Relaxed structures from a DFT study of the reaction O-Hf(NEtMe)3* + H2O → O-Hf(NEtMe)2(OH)* + HNEtMe (co-reactant's ligand exchange; following O-H* + Hf(NEtMe)4 → O-Hf(NEtMe)3* + HNEtMe; the grafted Hf is bonded to two O of the surface) on hydroxylated monoclinic ZrO2(-111), with 4.5 bridging OH per nm²

They can include metastable forms and reference structures, such as a clean host or a free molecule. Learned potentials proposed many of the starting structures, and made any amorphous part.

A slab (C9H37HfN3O79Zr36), relaxed in r2SCAN+rVV10 with the first 45 atoms held:
165
Lattice="11.9703 0 0 -4.9808 11.1149 0 0 0 30" pbc="T T F"
H 0.136 2.003 6.001
H 6.455 5.707 6.001
H 0.808 9.414 6
H 7.439 2.711 6.131
H 1.79 6.416 6.131
H -3.862 10.115 6.135
O -0.314 2.757 6.399
O 6.005 6.461 6.4
O 0.357 10.167 6.4
O 7.946 3.331 6.665
O 2.297 7.037 6.664
O -3.355 10.739 6.665
O 10.665 0.424 7.316
O 5.014 4.129 7.315
O -0.636 7.834 7.316
O 4.149 0.677 7.63
O 8.146 0.699 7.563
Zr 9.684 2.355 7.648
O -1.501 4.382 7.631
O 2.496 4.404 7.561
Zr 4.033 6.059 7.648
O -3.155 8.109 7.562
O 4.819 8.087 7.63
Zr -1.617 9.764 7.648
Zr 3.741 2.632 8.046
Zr -1.91 6.337 8.046
Zr 4.411 10.042 8.046
Zr 6.226 0.108 8.101
Zr 0.575 3.813 8.1
Zr 6.894 7.518 8.101
O 1.751 2.014 8.175
O 8.07 5.719 8.178
O 2.42 9.424 8.178
Zr 0.501 0.4 8.405
Zr 6.821 4.106 8.405
Zr 1.17 7.811 8.405
O 5.89 2.14 8.743
O 0.24 5.845 8.743
O 6.559 9.55 8.743
O -0.659 2.231 9.026
O 5.661 5.936 9.027
O 0.01 9.641 9.027
O 8.57 3.07 9.241
O 2.919 6.775 9.241
O -2.731 10.48 9.241
O 3.794 3.019 9.977
O -1.86 6.696 9.991
O 4.473 10.43 10
O 6.687 0.184 10.318
O 1.027 3.904 10.312
O 7.356 7.598 10.333
O 0.241 0.314 10.547
O 6.571 4.022 10.544
O 0.917 7.727 10.544
Zr -0.087 5.732 10.839
Zr 5.553 2.035 10.856
Zr 6.214 9.455 10.887
O 4.245 0.465 11.027
O 4.916 7.879 11.013
O -1.402 4.167 11.065
Zr -0.269 2.34 11.167
Zr 6.043 6.039 11.164
Zr 2.973 7.268 11.248
Zr 0.395 9.752 11.154
Zr -2.681 10.958 11.243
Zr 8.623 3.529 11.278
O 9.756 1.725 11.433
O 4.091 5.451 11.4
O -1.573 9.13 11.384
Zr 8.457 0.146 11.606
Zr 2.797 3.869 11.58
Zr -2.877 7.569 11.585
O 1.788 1.877 11.854
O 8.113 5.541 11.908
O 2.464 9.298 11.888
O 7.309 1.977 12.077
O 1.651 5.701 12.106
O -4.002 9.404 12.127
O 4.536 2.939 12.416
O -1.093 6.614 12.435
O 5.229 10.3 12.511
O -0.225 2.78 13.21
O 6.108 6.546 13.184
O 0.42 10.145 13.168
O 3.311 7.364 13.374
O -2.341 11.055 13.375
O 8.971 3.595 13.533
O 8.151 0.08 13.739
O 2.435 3.747 13.691
O -3.226 7.447 13.685
Zr 1.528 1.755 13.982
Zr 7.83 5.46 14.02
Zr 2.162 9.19 14.005
O 0.246 0.173 14.337
Zr 7.637 2.037 14.322
O 6.578 3.869 14.282
Zr 2.15 5.803 14.294
Zr -3.551 9.482 14.316
Zr 4.531 3.25 14.427
Zr -1.06 6.982 14.365
O 0.945 7.595 14.355
O 5.672 1.422 14.48
Zr 5.259 10.672 14.557
O 4.185 5.261 14.697
Zr -0.711 10.958 14.745
Zr -1.215 3.651 14.819
O 0.196 5.208 14.812
Zr 4.96 7.252 14.753
O -1.482 8.91 14.759
O 6.502 8.886 14.892
O 9.804 1.643 15.126
O 3.263 1.742 15.132
O -2.334 5.47 15.091
O 3.969 9.124 15.053
O 0.539 2.605 15.708
O 1.067 10.108 15.732
O 6.646 6.213 15.794
O 3.028 6.793 16.041
O -2.583 10.527 16.019
H 1.547 10.845 16.14
H 1.108 3.166 16.243
H 7.15 6.83 16.337
H 2 0.207 16.391
O 7.5 1.896 16.409
H 2.564 7.53 16.454
H 5.635 4.35 16.643
H 6.052 2.851 16.717
O 5.265 3.451 16.659
H -0.002 0.847 16.881
H 8.286 4.432 17.128
N 5.219 10.813 17.119
Hf 9.222 1.626 17.223
N 10.228 3.561 17.226
H 0.602 5.081 17.248
H 2.785 9.468 17.176
H 7.266 10.25 17.2
H 5.214 8.718 17.344
C 6.623 11.101 17.45
H -2.422 5.564 17.56
C 9.215 4.532 17.693
C 4.828 9.609 17.867
H 0.02 2.716 18.006
C 3.341 9.468 18.111
C -0.634 3.565 18.21
C 0.2 4.843 18.235
H 11.746 0.181 18.526
H -0.389 5.7 18.565
H 3.135 8.528 18.63
H 2.969 10.287 18.729
H 8.991 4.367 18.755
H 5.341 9.62 18.84
H 5.999 0.709 18.854
H 7.016 2.954 18.872
H 1.034 4.731 18.931
N 8.613 1.642 19.198
H -1.06 3.4 19.211
C 7.34 2.222 19.618
C 6.219 1.203 19.803
H 10.303 0.672 19.991
H 5.306 1.694 20.149
C 9.322 1.038 20.308
H 6.484 0.437 20.534
H 7.486 2.784 20.555
H 8.79 0.18 20.744
H 9.49 1.76 21.121

A slab (C9H37HfN3O79Zr36), relaxed in r2SCAN+rVV10 with the first 45 atoms held:
165
Lattice="11.9703 0 0 -4.9808 11.1149 0 0 0 30" pbc="T T F"
H 0.136 2.003 6.001
H 6.455 5.707 6.001
H 0.808 9.414 6
H 7.439 2.711 6.131
H 1.79 6.416 6.131
H -3.862 10.115 6.135
O -0.314 2.757 6.399
O 6.005 6.461 6.4
O 0.357 10.167 6.4
O 7.946 3.331 6.665
O 2.297 7.037 6.664
O -3.355 10.739 6.665
O 10.665 0.424 7.316
O 5.014 4.129 7.315
O -0.636 7.834 7.316
O 4.149 0.677 7.63
O 8.146 0.699 7.563
Zr 9.684 2.355 7.648
O -1.501 4.382 7.631
O 2.496 4.404 7.561
Zr 4.033 6.059 7.648
O -3.155 8.109 7.562
O 4.819 8.087 7.63
Zr -1.617 9.764 7.648
Zr 3.741 2.632 8.046
Zr -1.91 6.337 8.046
Zr 4.411 10.042 8.046
Zr 6.226 0.108 8.101
Zr 0.575 3.813 8.1
Zr 6.894 7.518 8.101
O 1.751 2.014 8.175
O 8.07 5.719 8.178
O 2.42 9.424 8.178
Zr 0.501 0.4 8.405
Zr 6.821 4.106 8.405
Zr 1.17 7.811 8.405
O 5.89 2.14 8.743
O 0.24 5.845 8.743
O 6.559 9.55 8.743
O -0.659 2.231 9.026
O 5.661 5.936 9.027
O 0.01 9.641 9.027
O 8.57 3.07 9.241
O 2.919 6.775 9.241
O -2.731 10.48 9.241
O 3.791 3.013 9.98
O -1.862 6.691 9.993
O 4.474 10.429 9.997
O 6.685 0.186 10.318
O 1.026 3.903 10.313
O 7.358 7.598 10.333
O 0.241 0.313 10.547
O 6.571 4.022 10.543
O 0.916 7.725 10.543
Zr -0.087 5.732 10.84
Zr 5.551 2.034 10.855
Zr 6.217 9.452 10.885
O 4.246 0.466 11.039
O 4.917 7.88 11.014
O -1.401 4.166 11.072
Zr -0.27 2.338 11.167
Zr 6.044 6.039 11.163
Zr 2.974 7.266 11.249
Zr 0.395 9.747 11.152
Zr -2.682 10.955 11.245
Zr 8.622 3.534 11.28
O 9.752 1.727 11.432
O 4.089 5.451 11.395
O -1.576 9.128 11.379
Zr 8.456 0.146 11.599
Zr 2.796 3.87 11.584
Zr -2.878 7.565 11.59
O 1.787 1.876 11.859
O 8.107 5.54 11.918
O 2.465 9.295 11.884
O 7.306 1.982 12.079
O 1.65 5.699 12.108
O -4.001 9.403 12.13
O 4.549 2.959 12.419
O -1.089 6.618 12.437
O 5.233 10.309 12.501
O -0.232 2.766 13.212
O 6.106 6.539 13.178
O 0.414 10.119 13.166
O 3.309 7.36 13.377
O -2.346 11.056 13.381
O 8.946 3.593 13.531
O 8.149 0.068 13.725
O 2.432 3.738 13.692
O -3.228 7.442 13.689
Zr 1.526 1.754 13.989
Zr 7.818 5.473 14.044
Zr 2.162 9.183 14.005
Zr 7.635 2.022 14.312
Zr 2.153 5.798 14.298
Zr -3.556 9.475 14.327
O 0.247 0.175 14.36
O 5.666 1.402 14.422
Zr 4.542 3.244 14.428
O 6.586 3.855 14.414
Zr -1.057 6.976 14.37
O 0.948 7.588 14.374
Zr 5.255 10.663 14.542
O 4.18 5.246 14.704
Zr -0.71 10.946 14.736
Zr -1.227 3.644 14.814
O 0.199 5.195 14.814
Zr 4.967 7.257 14.757
O -1.48 8.905 14.756
O 6.482 8.885 14.831
O 9.782 1.641 15.12
O -2.325 5.459 15.078
O 3.96 9.131 15.062
O 3.265 1.746 15.157
O 0.528 2.606 15.717
O 1.071 10.119 15.73
O 6.626 6.25 15.774
O 3.037 6.788 16.045
O -2.578 10.522 16.023
H 1.562 10.864 16.113
H 1.079 3.213 16.219
H 6.285 5.465 16.224
H 1.993 0.2 16.384
O 7.469 1.781 16.403
H 2.575 7.528 16.453
H 6.087 2.614 16.699
O 5.255 3.179 16.717
H 0.004 0.853 16.905
H 8.215 4.327 17.1
N 5.231 10.806 17.132
Hf 9.211 1.591 17.216
N 10.19 3.541 17.214
H 2.797 9.47 17.183
H 7.279 10.253 17.211
H 4.631 2.71 17.281
H 0.527 5.127 17.252
H 5.236 8.708 17.334
H 9.423 5.528 17.482
C 6.633 11.099 17.466
C 9.143 4.488 17.655
C 4.846 9.59 17.866
H 0 2.757 18.014
C 3.359 9.445 18.113
C -0.683 3.587 18.207
C 0.106 4.892 18.233
H 11.753 0.171 18.544
H -0.522 5.733 18.53
H 3.155 8.492 18.609
H 8.927 4.346 18.721
H 5.99 0.686 18.775
H 5.361 9.593 18.837
H 2.99 10.247 18.754
H 6.997 2.948 18.855
H 0.923 4.822 18.954
N 8.581 1.623 19.188
H -1.114 3.414 19.206
C 7.303 2.199 19.592
C 6.178 1.176 19.734
H 10.261 0.648 19.993
H 5.254 1.658 20.067
C 9.284 1.027 20.305
H 6.423 0.4 20.462
H 7.427 2.742 20.542
H 8.745 0.176 20.749
H 9.458 1.755 21.112

A slab (C9H37HfN3O79Zr36), relaxed in r2SCAN+rVV10 with the first 45 atoms held:
165
Lattice="11.9703 0 0 -4.9808 11.1149 0 0 0 30" pbc="T T F"
H 0.136 2.003 6.001
H 6.455 5.707 6.001
H 0.808 9.414 6
H 7.439 2.711 6.131
H 1.79 6.416 6.131
H -3.862 10.115 6.135
O -0.314 2.757 6.399
O 6.005 6.461 6.4
O 0.357 10.167 6.4
O 7.946 3.331 6.665
O 2.297 7.037 6.664
O -3.355 10.739 6.665
O 10.665 0.424 7.316
O 5.014 4.129 7.315
O -0.636 7.834 7.316
O 4.149 0.677 7.63
O 8.146 0.699 7.563
Zr 9.684 2.355 7.648
O -1.501 4.382 7.631
O 2.496 4.404 7.561
Zr 4.033 6.059 7.648
O -3.155 8.109 7.562
O 4.819 8.087 7.63
Zr -1.617 9.764 7.648
Zr 3.741 2.632 8.046
Zr -1.91 6.337 8.046
Zr 4.411 10.042 8.046
Zr 6.226 0.108 8.101
Zr 0.575 3.813 8.1
Zr 6.894 7.518 8.101
O 1.751 2.014 8.175
O 8.07 5.719 8.178
O 2.42 9.424 8.178
Zr 0.501 0.4 8.405
Zr 6.821 4.106 8.405
Zr 1.17 7.811 8.405
O 5.89 2.14 8.743
O 0.24 5.845 8.743
O 6.559 9.55 8.743
O -0.659 2.231 9.026
O 5.661 5.936 9.027
O 0.01 9.641 9.027
O 8.57 3.07 9.241
O 2.919 6.775 9.241
O -2.731 10.48 9.241
O 3.794 3.019 9.976
O -1.86 6.695 9.991
O 4.472 10.431 10
O 6.688 0.185 10.318
O 1.027 3.904 10.312
O 7.356 7.597 10.334
O 0.241 0.315 10.547
O 6.571 4.021 10.545
O 0.917 7.728 10.544
Zr -0.087 5.732 10.838
Zr 5.556 2.034 10.856
Zr 6.212 9.456 10.889
O 4.245 0.466 11.026
O 4.917 7.878 11.013
O -1.402 4.166 11.068
Zr -0.269 2.34 11.168
Zr 6.043 6.038 11.164
Zr 2.973 7.269 11.247
Zr 0.395 9.753 11.153
Zr -2.681 10.959 11.243
Zr 8.623 3.526 11.279
O 9.756 1.725 11.432
O 4.091 5.451 11.398
O -1.573 9.13 11.383
Zr 8.458 0.147 11.609
Zr 2.797 3.869 11.578
Zr -2.877 7.569 11.583
O 1.786 1.879 11.855
O 8.115 5.538 11.91
O 2.464 9.3 11.888
O 7.309 1.976 12.084
O 1.651 5.702 12.104
O -4.001 9.405 12.126
O 4.537 2.939 12.414
O -1.093 6.615 12.433
O 5.227 10.3 12.511
O -0.23 2.775 13.214
O 6.11 6.544 13.183
O 0.422 10.15 13.167
O 3.308 7.366 13.372
O -2.34 11.058 13.373
O 8.973 3.59 13.539
O 8.156 0.084 13.745
O 2.433 3.747 13.689
O -3.228 7.446 13.683
Zr 1.525 1.756 13.984
Zr 7.83 5.458 14.019
Zr 2.16 9.191 14.006
O 0.246 0.171 14.329
Zr 7.639 2.033 14.34
O 6.582 3.865 14.288
Zr 2.148 5.803 14.29
Zr -3.55 9.483 14.31
Zr 4.53 3.252 14.422
Zr -1.061 6.981 14.363
O 0.944 7.596 14.356
O 5.675 1.425 14.49
Zr 5.256 10.675 14.565
O 4.184 5.263 14.686
Zr 4.959 7.255 14.748
Zr -0.711 10.959 14.744
Zr -1.22 3.647 14.823
O 0.194 5.205 14.802
O -1.482 8.909 14.751
O 6.5 8.884 14.881
O 3.263 1.746 15.132
O -2.335 5.471 15.092
O 3.966 9.124 15.053
O 9.808 1.646 15.152
O 0.533 2.604 15.718
O 1.066 10.11 15.732
O 6.638 6.209 15.794
O 3.029 6.791 16.039
O -2.569 10.529 16.015
H 1.546 10.85 16.133
H 1.107 3.16 16.252
H 7.14 6.819 16.346
H 2.018 0.207 16.394
O 7.507 1.856 16.434
H 2.566 7.528 16.452
O 5.251 3.496 16.638
H 5.635 4.389 16.6
H 6.022 2.887 16.735
H 0.04 0.794 16.856
H 7.256 10.165 17.035
H 8.241 4.398 17.08
N 5.235 10.803 17.099
N 10.198 3.571 17.234
H 0.572 5.119 17.176
H 2.77 9.504 17.186
Hf 9.222 1.621 17.26
H 5.184 8.71 17.343
C 6.663 11.019 17.376
H 9.461 5.556 17.564
C 9.148 4.515 17.677
C 4.823 9.615 17.861
H 0.005 2.793 18.048
C 3.334 9.504 18.116
C -0.66 3.646 18.209
C 0.156 4.934 18.168
H -0.451 5.801 18.436
H 11.848 0.007 18.451
H 6.085 1.389 18.585
H 3.115 8.572 18.643
H 8.89 4.331 18.729
H 2.983 10.333 18.736
H 5.342 9.624 18.83
H 6.471 3.08 18.915
H 0.978 4.877 18.884
H -1.077 3.533 19.219
N 8.781 1.562 19.292
C 6.342 2.098 19.373
H 10.835 1.142 19.619
C 7.59 1.677 20.117
H 5.498 2.161 20.062
C 9.886 1.186 20.159
H 9.726 0.199 20.623
H 7.404 0.713 20.623
H 7.783 2.397 20.931
H 10.022 1.909 20.978

A slab (C9H37HfN3O79Zr36), relaxed in r2SCAN+rVV10 with the first 45 atoms held:
165
Lattice="11.9703 0 0 -4.9808 11.1149 0 0 0 30" pbc="T T F"
H 0.136 2.003 6.001
H 6.455 5.707 6.001
H 0.808 9.414 6
H 7.439 2.71 6.131
H 1.79 6.416 6.131
H -3.862 10.115 6.135
O -0.314 2.757 6.399
O 6.005 6.461 6.4
O 0.357 10.167 6.4
O 7.946 3.331 6.665
O 2.297 7.037 6.664
O -3.355 10.739 6.665
O 10.665 0.424 7.316
O 5.014 4.129 7.315
O -0.636 7.834 7.316
O 4.15 0.677 7.63
O 8.146 0.699 7.563
Zr 9.684 2.355 7.648
O -1.501 4.382 7.631
O 2.496 4.404 7.561
Zr 4.033 6.059 7.648
O -3.154 8.109 7.562
O 4.819 8.087 7.63
Zr -1.617 9.764 7.648
Zr 3.741 2.632 8.046
Zr -1.91 6.337 8.046
Zr 4.411 10.042 8.046
Zr 6.226 0.108 8.101
Zr 0.575 3.813 8.1
Zr 6.894 7.518 8.101
O 1.75 2.014 8.175
O 8.07 5.719 8.178
O 2.42 9.424 8.178
Zr 0.501 0.4 8.405
Zr 6.821 4.106 8.405
Zr 1.17 7.811 8.405
O 5.89 2.14 8.743
O 0.24 5.845 8.743
O 6.559 9.55 8.743
O -0.659 2.231 9.026
O 5.661 5.936 9.027
O 0.01 9.641 9.027
O 8.57 3.07 9.241
O 2.919 6.775 9.241
O -2.731 10.48 9.24
O 3.794 3.018 9.977
O -1.86 6.696 9.991
O 4.472 10.43 9.999
O 6.687 0.185 10.319
O 1.027 3.904 10.312
O 7.356 7.598 10.333
O 0.241 0.314 10.547
O 6.57 4.022 10.544
O 0.916 7.727 10.544
Zr -0.087 5.732 10.838
Zr 5.553 2.034 10.856
Zr 6.212 9.456 10.889
O 4.245 0.466 11.028
O 4.916 7.878 11.012
O -1.402 4.166 11.065
Zr -0.269 2.34 11.166
Zr 6.043 6.039 11.164
Zr 2.973 7.268 11.247
Zr 0.395 9.752 11.153
Zr -2.682 10.957 11.243
Zr 8.623 3.529 11.277
O 9.756 1.726 11.433
O 4.09 5.451 11.398
O -1.574 9.13 11.383
Zr 8.459 0.145 11.607
Zr 2.798 3.868 11.58
Zr -2.878 7.569 11.584
O 1.788 1.877 11.855
O 8.113 5.541 11.908
O 2.464 9.298 11.888
O 7.309 1.977 12.08
O 1.65 5.701 12.106
O -4.003 9.405 12.128
O 4.538 2.941 12.417
O -1.093 6.616 12.434
O 5.229 10.299 12.51
O -0.226 2.779 13.21
O 6.108 6.543 13.184
O 0.417 10.142 13.168
O 3.31 7.362 13.373
O -2.342 11.055 13.376
O 8.97 3.596 13.53
O 8.152 0.079 13.741
O 2.434 3.746 13.691
O -3.227 7.447 13.684
Zr 1.527 1.755 13.983
Zr 7.829 5.46 14.019
Zr 2.16 9.19 14.005
O 0.244 0.174 14.339
Zr 7.636 2.034 14.321
O 6.58 3.867 14.291
Zr 2.15 5.803 14.292
Zr -3.553 9.483 14.317
Zr 4.532 3.249 14.428
Zr -1.06 6.982 14.364
O 0.945 7.595 14.357
O 5.671 1.421 14.477
Zr 5.257 10.672 14.566
O 4.185 5.259 14.695
Zr -0.712 10.957 14.746
Zr -1.217 3.65 14.815
O 0.195 5.208 14.807
Zr 4.959 7.251 14.754
O -1.484 8.908 14.765
O 6.501 8.886 14.891
O 3.262 1.742 15.134
O 9.801 1.652 15.127
O -2.334 5.469 15.088
O 3.968 9.121 15.052
O 0.536 2.609 15.711
O 1.067 10.11 15.731
O 6.646 6.215 15.794
O 3.031 6.792 16.041
O -2.586 10.529 16.02
H 1.547 10.849 16.135
H 1.106 3.172 16.243
H 7.149 6.832 16.336
H 1.998 0.21 16.389
O 7.496 1.866 16.411
H 2.569 7.53 16.453
H 5.632 4.355 16.648
H 6.052 2.858 16.726
O 5.265 3.455 16.664
H -0.017 0.874 16.872
H 8.263 4.409 17.12
N 5.216 10.812 17.085
Hf 9.218 1.632 17.226
N 10.218 3.569 17.238
H 0.584 5.117 17.209
H 2.783 9.474 17.17
H 7.271 10.283 17.203
C 11.592 0.01 17.438
H 5.223 8.724 17.357
H -2.461 5.571 17.52
C 9.192 4.538 17.682
C 4.828 9.623 17.86
H 0.026 2.771 18.034
C 3.342 9.471 18.103
C -0.639 3.619 18.214
C 0.177 4.908 18.2
H 11.712 0.208 18.515
H -0.427 5.768 18.494
H 3.143 8.526 18.613
H 6.546 1.547 18.749
H 8.968 4.393 18.745
H 2.966 10.281 18.731
H 5.336 9.661 18.835
H 1.007 4.833 18.906
N 8.583 1.57 19.191
H -1.055 3.484 19.223
C 7.192 1.636 19.627
H 6.918 3.783 19.729
H 10.509 1.194 19.962
H 6.97 0.766 20.268
C 9.471 1.272 20.299
C 6.82 2.912 20.379
H 5.784 2.863 20.721
H 9.211 0.315 20.778
H 9.453 2.042 21.082
H 7.451 3.066 21.256

A slab (C9H35HfN3O78Zr36), relaxed in r2SCAN+rVV10 with the first 45 atoms held:
162
Lattice="11.9703 0 0 -4.9808 11.1149 0 0 0 30" pbc="T T F"
H 0.136 2.003 6.001
H 6.455 5.707 6.001
H 0.808 9.414 6
H 7.439 2.71 6.131
H 1.79 6.416 6.131
H -3.862 10.115 6.135
O -0.314 2.757 6.399
O 6.005 6.461 6.4
O 0.357 10.167 6.4
O 7.946 3.331 6.665
O 2.297 7.037 6.664
O -3.355 10.739 6.665
O 10.665 0.424 7.316
O 5.014 4.129 7.315
O -0.636 7.834 7.316
O 4.15 0.677 7.63
O 8.146 0.699 7.563
Zr 9.684 2.355 7.648
O -1.501 4.382 7.631
O 2.496 4.404 7.561
Zr 4.033 6.059 7.648
O -3.154 8.109 7.562
O 4.819 8.087 7.63
Zr -1.617 9.764 7.648
Zr 3.741 2.632 8.046
Zr -1.91 6.337 8.046
Zr 4.411 10.042 8.046
Zr 6.226 0.108 8.101
Zr 0.575 3.813 8.1
Zr 6.894 7.518 8.101
O 1.75 2.014 8.175
O 8.07 5.719 8.178
O 2.42 9.424 8.178
Zr 0.501 0.4 8.405
Zr 6.821 4.106 8.405
Zr 1.17 7.811 8.405
O 5.89 2.14 8.743
O 0.24 5.845 8.743
O 6.559 9.55 8.743
O -0.659 2.231 9.026
O 5.661 5.936 9.027
O 0.01 9.641 9.027
O 8.57 3.07 9.241
O 2.919 6.775 9.241
O -2.731 10.48 9.24
O 3.792 3.008 9.976
O -1.866 6.691 9.993
O 4.471 10.423 9.998
O 6.689 0.183 10.316
O 1.018 3.901 10.307
O 7.356 7.594 10.34
O 0.243 0.315 10.546
O 6.57 4.02 10.542
O 0.914 7.728 10.543
Zr 5.566 2.024 10.839
Zr -0.095 5.733 10.838
Zr 6.215 9.456 10.885
O 4.251 0.469 11.037
O 4.921 7.875 11.031
O -1.404 4.165 11.083
Zr -0.273 2.336 11.174
Zr 6.041 6.035 11.166
Zr 0.394 9.747 11.159
Zr -2.679 10.961 11.246
Zr 8.618 3.527 11.287
Zr 2.971 7.266 11.251
O 9.751 1.728 11.433
O 4.083 5.446 11.384
O -1.575 9.13 11.385
Zr 8.457 0.147 11.609
Zr 2.776 3.878 11.558
Zr -2.88 7.565 11.593
O 1.79 1.879 11.858
O 8.103 5.533 11.929
O 2.465 9.291 11.891
O 7.299 1.981 12.085
O 1.641 5.7 12.097
O -3.995 9.411 12.129
O 4.557 2.977 12.394
O -1.094 6.621 12.432
O 5.243 10.314 12.493
O -0.223 2.768 13.217
O 6.077 6.474 13.201
O 0.414 10.129 13.175
O 3.311 7.329 13.376
O -2.322 11.074 13.385
O 8.927 3.58 13.555
O 8.156 0.069 13.723
O 2.441 3.749 13.661
O -3.234 7.443 13.688
Zr 1.533 1.766 13.997
Zr 2.163 9.182 14.011
Zr 7.813 5.45 14.055
O 0.264 0.179 14.341
Zr 4.548 3.245 14.348
Zr 2.146 5.794 14.301
Zr -3.542 9.488 14.312
O 5.654 1.415 14.432
Zr 7.628 1.998 14.369
Zr -1.06 6.977 14.364
O 0.943 7.586 14.356
O 6.574 3.843 14.511
Zr 5.277 10.668 14.543
Zr -1.236 3.638 14.825
O 0.194 5.195 14.799
O 4.171 5.225 14.775
Zr 4.959 7.231 14.779
O -1.482 8.907 14.767
Zr -0.698 10.952 14.761
O 6.512 8.891 14.857
O 3.984 9.115 15.011
O 9.829 1.637 15.114
O -2.329 5.47 15.082
O 3.288 1.789 15.157
O 0.529 2.603 15.732
O 1.102 10.114 15.734
O 6.701 6.313 15.776
O 3.01 6.821 16.042
O -2.572 10.545 16.021
H 1.602 10.857 16.123
H 7.198 6.994 16.24
H 1.089 3.176 16.263
H 2.005 0.22 16.396
O 7.525 1.528 16.383
H 2.533 7.569 16.421
H 0.027 0.778 16.982
H 8.105 4.197 16.97
N 5.259 10.73 17.054
Hf 9.235 1.517 17.215
N 10.125 3.53 17.18
H 0.442 5.199 17.195
H 5.319 8.643 17.248
H 3.719 9.364 17.348
H 7.297 10.183 17.318
H 9.221 5.456 17.454
C 6.621 11.023 17.519
C 8.992 4.395 17.58
C 4.753 9.494 17.669
H -0.051 2.875 18.063
C -0.775 3.686 18.189
C -0.041 5.024 18.158
H -0.725 5.855 18.341
H 11.655 0.111 18.598
H 8.722 4.208 18.627
H 6.72 2.157 18.693
H 0.722 5.05 18.938
N 8.66 1.569 19.204
H -1.217 3.559 19.186
C 4.818 9.395 19.187
H 1.567 10.872 19.251
H 4.397 8.435 19.492
C 7.257 1.774 19.565
H 5.839 9.438 19.569
H 4.235 10.189 19.65
C 6.556 0.506 20.047
H 10.548 1.351 20.112
H 5.521 0.717 20.326
H 7.19 2.551 20.344
C 9.502 1.521 20.382
H 7.052 0.072 20.917
H 9.457 2.464 20.95
H 9.223 0.719 21.079

A slab (C6H28HfN2O79Zr36), relaxed in r2SCAN+rVV10 with the first 45 atoms held:
152
Lattice="11.9703 0 0 -4.9808 11.1149 0 0 0 30" pbc="T T F"
H 0.136 2.003 6.001
H 6.455 5.707 6.001
H 0.808 9.414 6
H 7.439 2.711 6.131
H 1.79 6.416 6.131
H -3.862 10.115 6.135
O -0.314 2.757 6.399
O 6.005 6.461 6.4
O 0.357 10.167 6.4
O 7.946 3.331 6.665
O 2.297 7.037 6.664
O -3.355 10.739 6.665
O 10.665 0.424 7.316
O 5.014 4.129 7.315
O -0.636 7.834 7.316
O 4.149 0.677 7.63
O 8.146 0.699 7.563
Zr 9.684 2.355 7.648
O -1.501 4.382 7.631
O 2.496 4.404 7.561
Zr 4.033 6.059 7.648
O -3.155 8.109 7.562
O 4.819 8.087 7.63
Zr -1.617 9.764 7.648
Zr 3.741 2.632 8.046
Zr -1.91 6.337 8.046
Zr 4.411 10.042 8.046
Zr 6.226 0.108 8.101
Zr 0.575 3.813 8.1
Zr 6.894 7.518 8.101
O 1.751 2.014 8.175
O 8.07 5.719 8.178
O 2.42 9.424 8.178
Zr 0.501 0.4 8.405
Zr 6.821 4.106 8.405
Zr 1.17 7.811 8.405
O 5.89 2.14 8.743
O 0.24 5.845 8.743
O 6.559 9.55 8.743
O -0.659 2.231 9.026
O 5.661 5.936 9.027
O 0.01 9.641 9.027
O 8.57 3.07 9.241
O 2.919 6.775 9.241
O -2.731 10.48 9.241
O 3.793 3.008 9.976
O -1.863 6.697 9.992
O 4.471 10.427 9.999
O 6.691 0.183 10.318
O 1.021 3.902 10.304
O 7.353 7.598 10.338
O 0.242 0.314 10.544
O 6.569 4.02 10.542
O 0.914 7.728 10.544
Zr 5.568 2.024 10.839
Zr -0.095 5.735 10.84
Zr 6.211 9.456 10.889
O 4.253 0.467 11.037
O 4.918 7.875 11.03
O -1.405 4.166 11.068
Zr -0.268 2.331 11.157
Zr 6.04 6.037 11.167
Zr 0.396 9.748 11.163
Zr -2.678 10.96 11.247
Zr 8.618 3.534 11.282
Zr 2.97 7.265 11.255
O 9.755 1.73 11.439
O 4.082 5.446 11.389
O -1.571 9.129 11.392
Zr 8.463 0.146 11.616
Zr 2.775 3.876 11.56
Zr -2.881 7.567 11.59
O 1.795 1.875 11.853
O 8.1 5.543 11.918
O 2.464 9.291 11.896
O 7.303 1.981 12.088
O 1.64 5.7 12.101
O -3.996 9.413 12.124
O 4.554 2.97 12.394
O -1.102 6.605 12.442
O 5.233 10.308 12.501
O -0.199 2.791 13.186
O 6.076 6.481 13.203
O 0.414 10.135 13.18
O 3.313 7.334 13.384
O -2.324 11.072 13.387
O 8.936 3.611 13.531
O 8.151 0.064 13.736
O 2.443 3.75 13.663
O -3.229 7.45 13.684
Zr 1.54 1.764 14.002
Zr 2.166 9.185 14.019
Zr 7.817 5.461 14.053
O 0.252 0.182 14.33
Zr 4.549 3.247 14.347
Zr 2.141 5.796 14.309
Zr -3.554 9.493 14.314
O 5.66 1.417 14.444
Zr 7.626 2.01 14.358
Zr -1.068 6.991 14.373
O 0.939 7.592 14.35
O 6.574 3.846 14.468
Zr 5.269 10.665 14.564
Zr -1.22 3.656 14.747
O 0.189 5.212 14.81
O 4.171 5.225 14.778
Zr 4.956 7.226 14.786
O -1.486 8.917 14.785
O 6.507 8.889 14.846
Zr -0.703 10.953 14.765
O 9.833 1.66 15.058
O -2.345 5.493 15.124
O 3.978 9.107 15.053
O 3.291 1.784 15.153
O 0.508 2.589 15.705
O 1.096 10.116 15.742
O 6.708 6.288 15.766
O 3 6.815 16.045
O -2.613 10.55 16.022
H 1.596 10.856 16.13
H 0.985 3.151 16.322
H 7.22 6.917 16.284
H 1.947 0.217 16.397
O 7.534 1.59 16.394
H 2.53 7.569 16.419
O 10.196 3.525 16.886
N 5.193 10.834 17.038
H 5.692 8.23 17.08
H -0.055 0.912 17.18
Hf 9.27 1.672 17.151
H 9.811 4.341 17.219
H 3.517 9.637 17.352
H 7.229 10.319 17.464
C 11.487 0.009 17.637
C 4.473 9.83 17.844
C 5.228 8.52 18.024
H 4.564 7.721 18.354
H 11.412 0.164 18.725
H 6.039 8.612 18.749
H 4.253 10.245 18.841
H 7.14 0.917 19.106
N 8.977 1.901 19.175
H 6.609 3.333 19.251
H -1.088 2.663 19.612
C 7.704 1.555 19.796
C 9.931 2.457 20.112
C 6.839 2.761 20.152
H 5.899 2.443 20.607
H 9.594 3.403 20.558
H 7.884 0.949 20.699
H 10.137 1.764 20.942
H 7.342 3.422 20.86
